Relaxed surfaces of Ni5O8 (R-3m)

Miller indices refer to the conventional cell with roughly a = 5.7 Å, c = 14.4 Å. A slab's termination, or an adsorbate's site, needn't be the most stable one. Unless it was free, the lattice is the bulk crystal's, which may come from another functional.

A (0001) slab with H2O added as an adsorbate (2 H, 20 Ni and 33 O atoms), relaxed in r2SCAN+U with the first 17 atoms held:
55
Lattice="5.6496 0 0 0 9.7854 0 0 0 23.6204" pbc="T T F"
Ni 5.64 0.015 5.953
O 1.316 0.772 7.095
O 4.316 0.772 7.095
O 5.641 8.273 7.109
O 5.64 3.265 7.191
O 2.816 3.354 7.186
O 1.478 5.671 7.201
O 4.152 5.669 7.199
O 2.816 8.166 7.182
Ni 5.641 1.661 8.143
Ni 1.415 4.092 8.13
Ni 4.216 4.091 8.131
Ni 2.816 6.508 8.128
Ni 1.417 8.97 8.142
Ni 4.216 8.969 8.142
Ni 2.817 1.665 8.17
Ni 5.64 6.501 8.2
O 5.641 0.004 9.077
O 2.816 4.902 9.081
O 2.816 9.667 9.128
O 1.278 2.495 9.154
O 4.355 2.498 9.154
O 5.64 4.759 9.172
O 1.508 7.436 9.151
O 4.126 7.436 9.151
Ni 5.643 3.295 10.556
Ni 2.819 8.122 10.565
O 1.532 8.906 11.941
O 4.11 8.905 11.942
O 2.821 1.641 12.005
O 5.644 1.776 11.954
O 1.305 4.007 11.987
O 4.336 4.004 11.99
O 2.825 6.655 11.978
O 0 6.522 12.065
Ni 2.82 9.774 12.927
Ni 5.643 9.76 12.885
Ni 4.243 2.449 12.967
Ni 1.397 2.451 12.962
Ni 2.822 4.912 12.97
Ni 5.647 4.911 13.017
Ni 1.396 7.331 13.007
Ni 4.252 7.331 13.006
O 1.482 0.858 13.941
O 5.647 3.24 13.938
O -0.001 8.091 13.937
O 2.829 8.187 13.947
O 4.15 0.853 13.953
O 2.82 3.091 14.033
O 1.332 5.761 13.955
O 4.315 5.763 13.956
Ni 2.808 1.503 15.201
H 2.88 8.897 15.466
O 2.814 9.562 16.22
H 1.999 9.316 16.674

A (0001) slab with H2O added as an adsorbate (2 H, 20 Ni and 33 O atoms, net moment 2 μB), relaxed in r2SCAN+U with the first 17 atoms held:
55
Lattice="5.6496 0 0 0 9.7854 0 0 0 23.6204" pbc="T T F"
Ni 5.64 0.015 5.953
O 1.316 0.772 7.095
O 4.316 0.772 7.095
O 5.641 8.273 7.109
O 5.64 3.265 7.191
O 2.816 3.354 7.186
O 1.478 5.671 7.201
O 4.152 5.669 7.199
O 2.816 8.166 7.182
Ni 5.641 1.661 8.143
Ni 1.415 4.092 8.13
Ni 4.216 4.091 8.131
Ni 2.816 6.508 8.128
Ni 1.417 8.97 8.142
Ni 4.216 8.969 8.142
Ni 2.817 1.665 8.17
Ni 5.64 6.501 8.2
O 5.641 0.004 9.077
O 2.816 4.902 9.081
O 2.816 9.666 9.129
O 1.278 2.496 9.154
O 4.354 2.497 9.154
O 5.64 4.759 9.173
O 1.508 7.437 9.152
O 4.127 7.437 9.151
Ni 5.641 3.293 10.556
Ni 2.821 8.124 10.565
O 1.532 8.901 11.944
O 4.113 8.903 11.947
O 2.817 1.636 12.007
O 5.64 1.775 11.952
O 1.307 3.999 11.987
O 4.332 3.999 11.988
O 2.827 6.652 11.972
O 0.001 6.517 12.063
Ni 0.001 9.752 12.898
Ni 2.82 9.77 12.935
Ni 1.392 2.445 12.961
Ni 4.238 2.443 12.968
Ni 2.822 4.912 12.955
Ni 5.646 4.905 13.015
Ni 1.399 7.325 13.006
Ni 4.253 7.327 13.005
O 1.475 0.851 13.945
O 5.643 3.237 13.936
O 0.004 8.078 13.94
O 2.832 8.18 13.949
O 4.148 0.851 13.95
O 2.813 3.076 14.04
O 1.335 5.751 13.95
O 4.313 5.754 13.951
Ni 2.799 1.543 15.202
H 2.895 8.961 15.517
O 2.762 9.641 16.24
H 1.887 9.43 16.589

A (0001) slab with H2O added as an adsorbate (2 H, 20 Ni and 33 O atoms), relaxed in r2SCAN+U with the first 17 atoms held:
55
Lattice="5.6496 0 0 0 9.7854 0 0 0 23.6204" pbc="T T F"
Ni 5.64 0.015 5.953
O 1.316 0.772 7.095
O 4.316 0.772 7.095
O 5.641 8.273 7.109
O 5.64 3.265 7.191
O 2.816 3.354 7.186
O 1.478 5.671 7.201
O 4.152 5.669 7.199
O 2.816 8.166 7.182
Ni 5.641 1.661 8.143
Ni 1.415 4.092 8.13
Ni 4.216 4.091 8.131
Ni 2.816 6.508 8.128
Ni 1.417 8.97 8.142
Ni 4.216 8.969 8.142
Ni 2.817 1.665 8.17
Ni 5.64 6.501 8.2
O 5.641 0.004 9.077
O 2.816 4.902 9.081
O 2.816 9.666 9.129
O 1.278 2.495 9.154
O 4.354 2.497 9.154
O 5.64 4.759 9.173
O 1.507 7.437 9.152
O 4.126 7.437 9.152
Ni 5.642 3.293 10.556
Ni 2.819 8.126 10.565
O 1.532 8.909 11.945
O 4.11 8.909 11.945
O 2.821 1.64 12.009
O 5.643 1.775 11.958
O 1.305 4.004 11.981
O 4.335 4.002 11.984
O 2.824 6.657 11.974
O 0 6.524 12.062
Ni 2.82 9.773 12.934
Ni 5.643 9.762 12.896
Ni 1.398 2.452 12.962
Ni 4.242 2.45 12.968
Ni 2.822 4.913 12.961
Ni 5.647 4.912 13.012
Ni 1.397 7.331 13.006
Ni 4.251 7.332 13.004
O 1.482 0.863 13.949
O 5.647 3.245 13.936
O 1.333 5.758 13.95
O 5.649 8.087 13.939
O 2.829 8.184 13.947
O 4.148 0.857 13.963
O 2.82 3.098 14.03
O 4.314 5.761 13.95
Ni 2.806 1.519 15.206
H 2.893 8.927 15.524
O 2.781 9.593 16.261
H 1.925 9.367 16.644

A (0001) slab with NH3 added as an adsorbate (3 H, 1 N, 20 Ni and 32 O atoms), relaxed in r2SCAN+U with the first 17 atoms held:
56
Lattice="5.6496 0 0 0 9.7854 0 0 0 23.6204" pbc="T T F"
Ni 5.64 0.015 5.953
O 1.316 0.772 7.095
O 4.316 0.772 7.095
O 5.641 8.273 7.109
O 5.64 3.265 7.191
O 2.816 3.354 7.186
O 1.478 5.671 7.201
O 4.152 5.669 7.199
O 2.816 8.166 7.182
Ni 5.641 1.661 8.143
Ni 1.415 4.092 8.13
Ni 4.216 4.091 8.131
Ni 2.816 6.508 8.128
Ni 1.417 8.97 8.142
Ni 4.216 8.969 8.142
Ni 2.817 1.665 8.17
Ni 5.64 6.501 8.2
O 5.641 0.004 9.077
O 2.816 4.902 9.081
O 2.816 9.667 9.129
O 1.278 2.495 9.154
O 4.354 2.497 9.154
O 5.64 4.759 9.173
O 1.507 7.437 9.152
O 4.126 7.437 9.152
Ni 5.643 3.29 10.555
Ni 2.819 8.129 10.565
O 4.109 8.908 11.95
O 2.82 1.636 12.013
O 5.646 1.769 11.961
O 1.304 3.998 11.98
O 4.336 3.999 11.98
O 2.822 6.656 11.968
O 1.532 8.91 11.95
O 5.646 6.519 12.058
Ni 2.821 9.77 12.944
Ni 5.645 9.761 12.903
Ni 1.398 2.447 12.966
Ni 4.244 2.448 12.966
Ni 2.821 4.912 12.952
Ni 5.646 4.91 13.01
Ni 1.395 7.329 13.001
Ni 4.247 7.329 13.001
O 5.646 3.243 13.938
O 1.333 5.755 13.947
O 4.311 5.757 13.949
O 5.646 8.083 13.941
O 2.822 8.173 13.938
O 1.49 0.86 13.967
O 4.152 0.86 13.966
O 2.821 3.103 14.022
Ni 2.822 1.558 15.218
H 2.829 8.985 15.662
N 2.821 9.72 16.391
H 1.997 9.558 16.957
H 3.634 9.562 16.975

A (0001) slab (20 Ni and 32 O atoms), relaxed in r2SCAN+U with the first 17 atoms held:
52
Lattice="5.6496 0 0 0 9.7854 0 0 0 23.6204" pbc="T T F"
Ni 5.64 0.015 5.953
O 1.316 0.772 7.095
O 4.316 0.772 7.095
O 5.641 8.273 7.109
O 5.64 3.265 7.191
O 2.816 3.354 7.186
O 1.478 5.671 7.201
O 4.152 5.669 7.199
O 2.816 8.166 7.182
Ni 5.641 1.661 8.143
Ni 1.415 4.092 8.13
Ni 4.216 4.091 8.131
Ni 2.816 6.508 8.128
Ni 1.417 8.97 8.142
Ni 4.216 8.969 8.142
Ni 2.817 1.665 8.17
Ni 5.64 6.501 8.2
O 5.641 0.004 9.077
O 2.816 4.902 9.081
O 2.816 9.668 9.128
O 1.278 2.493 9.154
O 4.354 2.495 9.154
O 5.64 4.757 9.173
O 1.508 7.439 9.152
O 4.126 7.439 9.152
Ni 5.643 3.278 10.551
Ni 2.819 8.143 10.566
O 2.822 6.664 11.944
O 2.82 1.631 12.041
O 5.646 1.753 11.989
O 1.305 3.982 11.965
O 4.336 3.982 11.965
O 5.646 6.519 12.037
O 1.534 8.928 11.964
O 4.107 8.926 11.964
Ni 2.822 4.92 12.917
Ni 5.645 9.756 12.947
Ni 1.396 2.451 12.976
Ni 4.246 2.452 12.976
Ni 5.646 4.913 12.988
Ni 1.397 7.329 12.988
Ni 4.245 7.33 12.987
Ni 2.821 9.76 12.975
O 5.646 3.256 13.935
O 1.335 5.749 13.916
O 4.309 5.751 13.918
O 5.646 8.068 13.932
O 2.822 8.156 13.927
O 1.497 0.863 14.024
O 4.146 0.863 14.023
O 2.821 3.149 14.008
Ni 2.822 1.621 15.165
